Relaxed structures from a DFT study of one Fe atom on free-standing graphene with a divacancy rebuilt as three pentagons and three heptagons

They can include metastable forms and reference structures, such as a clean host or a free molecule. Learned potentials proposed many of the starting structures, and made any amorphous part.

A slab (C70Fe), relaxed in r2SCAN+rVV10:
71
Lattice="14.7285 0 0 -7.3642 12.7552 0 0 0 14" pbc="T T F"
C 3.752 0.665 6.339
C 6.2 0.683 6.342
C 8.688 0.689 6.338
C 11.227 0.699 6.335
C 2.422 1.177 6.294
C 13.945 1.259 6.301
C 4.955 1.381 6.338
C 7.432 1.391 6.339
C 9.933 1.397 6.339
C 12.44 1.483 6.333
C 2.357 2.645 6.271
C -0.194 2.687 6.294
C 4.895 2.786 6.326
C 7.374 2.811 6.336
C 9.828 2.826 6.342
C 12.228 2.884 6.338
C 1.11 3.365 6.271
C 3.615 3.416 6.311
C 6.125 3.507 6.329
C 8.589 3.533 6.339
C -1.302 3.584 6.339
C 11.007 3.58 6.346
C 1.149 4.84 6.311
C 3.618 4.847 6.31
C 6.11 4.922 6.323
C -1.284 4.983 6.339
C 8.567 4.963 6.336
C 10.994 5.006 6.345
C -0.037 5.634 6.327
C 2.386 5.558 6.31
C 4.854 5.584 6.316
C -2.511 5.712 6.343
C 7.335 5.658 6.329
C 9.766 5.723 6.341
C 2.407 6.997 6.316
C 4.858 7.005 6.316
C -2.513 7.133 6.34
C -0.027 7.059 6.329
C 7.328 7.084 6.326
C 9.748 7.162 6.337
C 3.635 7.711 6.316
C 6.085 7.734 6.319
C -1.254 7.793 6.337
C 1.205 7.753 6.323
C -3.75 7.87 6.339
C 8.512 7.888 6.331
C 3.653 9.138 6.319
C 6.078 9.137 6.318
C -1.237 9.206 6.339
C 1.23 9.182 6.328
C -3.758 9.302 6.34
C 8.468 9.361 6.329
C 4.871 9.833 6.317
C -2.469 9.926 6.343
C 0.013 9.902 6.336
C 2.469 9.889 6.325
C 7.18 10.025 6.321
C -5.01 10.074 6.336
C 5.089 11.232 6.32
C -2.405 11.324 6.346
C 0.071 11.32 6.34
C 2.573 11.317 6.329
C 6.599 11.432 6.318
C -4.937 11.516 6.334
C -3.619 12.033 6.339
C -1.163 12.026 6.345
C 1.326 12.024 6.336
C 3.87 12.015 6.328
C -5.884 12.708 6.302
C 7.334 12.706 6.279
Fe 0.864 1.506 7.729

A slab (C70Fe, net moment 2 μB), relaxed in r2SCAN+rVV10:
71
Lattice="14.7285 0 0 -7.3642 12.7552 0 0 0 14" pbc="T T F"
C 1.49 0.03 6.305
C 14.707 0.034 6.275
C 3.755 0.705 6.339
C 6.211 0.712 6.345
C 8.701 0.713 6.336
C 11.245 0.722 6.325
C 2.437 1.222 6.335
C -0.754 1.305 6.313
C 4.969 1.414 6.346
C 7.445 1.417 6.34
C 9.948 1.421 6.328
C 12.463 1.506 6.316
C -0.173 2.713 6.317
C 2.365 2.664 6.337
C 4.906 2.812 6.344
C 7.387 2.836 6.336
C 9.844 2.848 6.323
C 12.246 2.904 6.313
C 1.114 3.377 6.327
C 3.616 3.435 6.34
C 6.138 3.532 6.339
C -1.275 3.601 6.313
C 8.605 3.556 6.327
C 11.028 3.6 6.315
C 1.159 4.849 6.329
C 3.625 4.867 6.339
C 6.12 4.944 6.336
C -1.269 5.003 6.315
C 8.58 4.984 6.321
C 11.01 5.027 6.313
C 2.394 5.576 6.336
C 4.861 5.605 6.34
C -2.496 5.733 6.313
C -0.026 5.654 6.323
C 7.347 5.679 6.327
C 9.781 5.741 6.313
C 2.413 7.015 6.339
C 4.864 7.025 6.343
C -0.019 7.08 6.326
C 7.338 7.104 6.325
C -2.5 7.153 6.313
C 9.761 7.179 6.307
C 3.64 7.731 6.345
C -1.244 7.816 6.321
C 1.213 7.775 6.335
C 6.091 7.755 6.339
C -3.736 7.891 6.307
C 8.524 7.898 6.309
C -1.229 9.231 6.326
C 1.236 9.205 6.338
C 3.654 9.157 6.346
C 6.073 9.154 6.34
C -3.739 9.321 6.308
C 8.486 9.372 6.268
C 0.02 9.926 6.335
C 2.474 9.912 6.342
C 4.875 9.854 6.339
C -2.458 9.952 6.324
C -4.997 10.092 6.267
C 7.181 10.05 6.295
C 0.078 11.346 6.339
C 2.58 11.34 6.339
C 5.086 11.254 6.333
C -2.399 11.356 6.338
C 6.591 11.479 6.301
C -4.931 11.56 6.292
C 1.334 12.049 6.338
C 3.873 12.039 6.335
C -3.602 12.072 6.338
C -1.154 12.055 6.342
Fe -6.482 11.226 7.733

A slab (C70Fe, net moment 1 μB), relaxed in r2SCAN+rVV10:
71
Lattice="14.7285 0 0 -7.3642 12.7552 0 0 0 14" pbc="T T F"
C 0.023 0.042 6.127
C 1.491 0.015 6.121
C 3.749 0.695 6.121
C 6.206 0.704 6.119
C 8.697 0.709 6.116
C 11.241 0.718 6.117
C 2.427 1.206 6.12
C -0.735 1.3 6.121
C 4.959 1.402 6.12
C 7.438 1.411 6.118
C 9.943 1.417 6.116
C 12.472 1.496 6.121
C -0.171 2.706 6.119
C 2.36 2.654 6.12
C 4.902 2.804 6.119
C 7.384 2.828 6.118
C 9.843 2.843 6.116
C 12.249 2.894 6.12
C 1.116 3.372 6.12
C 3.613 3.428 6.119
C 6.132 3.522 6.118
C 8.601 3.55 6.116
C -1.275 3.595 6.119
C 11.029 3.591 6.117
C 1.16 4.844 6.119
C 3.623 4.859 6.118
C 6.12 4.937 6.117
C -1.267 4.997 6.118
C 8.58 4.977 6.116
C 11.011 5.019 6.116
C -0.025 5.649 6.119
C 2.394 5.569 6.118
C 4.862 5.597 6.116
C -2.496 5.728 6.117
C 7.347 5.672 6.116
C 9.782 5.734 6.115
C 2.414 7.01 6.117
C 4.867 7.017 6.115
C -2.5 7.149 6.117
C -0.018 7.073 6.118
C 7.339 7.096 6.116
C 9.766 7.174 6.114
C 3.641 7.725 6.115
C 6.096 7.738 6.118
C -1.245 7.81 6.117
C 1.214 7.77 6.118
C -3.737 7.887 6.115
C 8.531 7.904 6.113
C 3.651 9.149 6.118
C -1.229 9.225 6.117
C 1.236 9.2 6.117
C 6.087 9.151 6.109
C -3.747 9.321 6.115
C 8.502 9.362 6.118
C 4.879 9.848 6.109
C -2.462 9.947 6.117
C 0.018 9.921 6.117
C 2.474 9.905 6.117
C 7.206 10.041 6.142
C -5.001 10.095 6.117
C -2.407 11.348 6.119
C 0.073 11.34 6.116
C 2.577 11.341 6.114
C 5.09 11.262 6.142
C -4.943 11.551 6.121
C -1.162 12.047 6.118
C 1.328 12.046 6.115
C 3.855 12.045 6.119
C -3.621 12.056 6.121
C 6.628 11.483 6.166
Fe 6.118 10.599 7.891

A slab (C70Fe, net moment 2 μB), relaxed in r2SCAN+rVV10:
71
Lattice="14.7285 0 0 -7.3642 12.7552 0 0 0 14" pbc="T T F"
C 0.035 0 6.277
C 1.502 0 6.317
C 3.751 0.697 6.319
C 6.207 0.706 6.318
C 8.696 0.711 6.311
C 11.233 0.72 6.268
C 2.431 1.208 6.321
C -0.724 1.306 6.305
C 4.962 1.404 6.321
C 7.44 1.413 6.317
C 9.937 1.424 6.31
C 12.472 1.511 6.291
C -0.165 2.723 6.334
C 2.363 2.655 6.329
C 4.904 2.805 6.326
C 7.386 2.832 6.323
C 9.842 2.848 6.324
C 12.251 2.918 6.336
C 1.12 3.381 6.336
C 3.616 3.429 6.33
C 6.136 3.525 6.328
C -1.272 3.606 6.336
C 8.603 3.553 6.327
C 11.029 3.602 6.335
C 1.162 4.85 6.338
C 3.627 4.862 6.335
C 6.122 4.939 6.334
C -1.265 5.012 6.343
C 8.581 4.982 6.333
C 11.012 5.029 6.339
C 2.398 5.574 6.337
C 4.864 5.598 6.337
C -2.494 5.737 6.342
C -0.023 5.656 6.341
C 7.348 5.674 6.335
C 9.782 5.742 6.336
C 2.418 7.013 6.337
C 4.871 7.019 6.341
C -0.015 7.082 6.338
C 7.341 7.1 6.338
C -2.5 7.158 6.338
C 9.762 7.181 6.336
C 3.647 7.726 6.339
C 6.099 7.744 6.342
C -1.243 7.817 6.336
C 1.217 7.774 6.335
C -3.738 7.893 6.335
C 8.526 7.905 6.336
C 6.092 9.15 6.336
C -1.228 9.231 6.329
C 1.239 9.203 6.328
C 3.666 9.153 6.337
C -3.749 9.326 6.329
C 8.484 9.374 6.334
C 4.886 9.837 6.338
C 0.022 9.924 6.324
C 2.478 9.908 6.325
C -2.46 9.95 6.326
C 7.198 10.033 6.331
C -5.002 10.101 6.327
C 5.108 11.245 6.295
C 0.076 11.343 6.318
C 2.573 11.332 6.311
C -2.402 11.351 6.321
C 6.641 11.449 6.3
C -4.933 11.548 6.32
C -1.157 12.05 6.318
C 1.332 12.044 6.311
C 3.869 12.036 6.269
C -3.614 12.059 6.318
Fe 12.957 0 7.732

A slab (C70Fe, net moment 4 μB), relaxed in r2SCAN+rVV10:
71
Lattice="14.7285 0 0 -7.3642 12.7552 0 0 0 14" pbc="T T F"
C 1.489 0.032 6.304
C 14.706 0.036 6.275
C 3.754 0.706 6.341
C 6.21 0.714 6.346
C 8.7 0.715 6.336
C 11.244 0.724 6.325
C 2.436 1.224 6.336
C -0.755 1.306 6.312
C 4.968 1.416 6.348
C 7.444 1.419 6.34
C 9.946 1.422 6.327
C 12.462 1.507 6.315
C -0.174 2.715 6.316
C 2.363 2.666 6.338
C 4.905 2.814 6.346
C 7.386 2.838 6.336
C 9.842 2.85 6.32
C 12.245 2.905 6.309
C 1.113 3.379 6.327
C 3.615 3.437 6.343
C 6.136 3.534 6.341
C -1.276 3.603 6.309
C 8.603 3.558 6.325
C 11.027 3.601 6.31
C 1.157 4.851 6.329
C 3.624 4.869 6.342
C 6.119 4.946 6.338
C -1.27 5.005 6.311
C 8.579 4.986 6.319
C 11.009 5.028 6.307
C 2.393 5.577 6.338
C 4.86 5.607 6.343
C -2.497 5.734 6.307
C -0.027 5.655 6.321
C 7.346 5.681 6.327
C 9.78 5.743 6.309
C 2.411 7.017 6.342
C 4.863 7.027 6.346
C -0.02 7.082 6.325
C 7.337 7.106 6.326
C -2.501 7.155 6.309
C 9.76 7.181 6.304
C 3.639 7.733 6.349
C -1.245 7.818 6.318
C 1.212 7.777 6.337
C 6.09 7.757 6.342
C -3.737 7.892 6.304
C 8.523 7.9 6.307
C -1.23 9.233 6.325
C 1.234 9.206 6.34
C 3.652 9.159 6.35
C 6.072 9.156 6.344
C -3.74 9.323 6.306
C 8.484 9.374 6.267
C 0.019 9.928 6.336
C 2.473 9.913 6.345
C 4.873 9.856 6.343
C -2.46 9.953 6.323
C -4.998 10.094 6.266
C 7.179 10.052 6.297
C 0.077 11.348 6.34
C 2.578 11.342 6.341
C 5.085 11.256 6.336
C -2.4 11.358 6.338
C 6.59 11.481 6.302
C -4.933 11.562 6.293
C 3.871 12.04 6.336
C -3.603 12.074 6.339
C -1.155 12.057 6.343
C 1.333 12.05 6.339
Fe -6.483 11.229 7.734
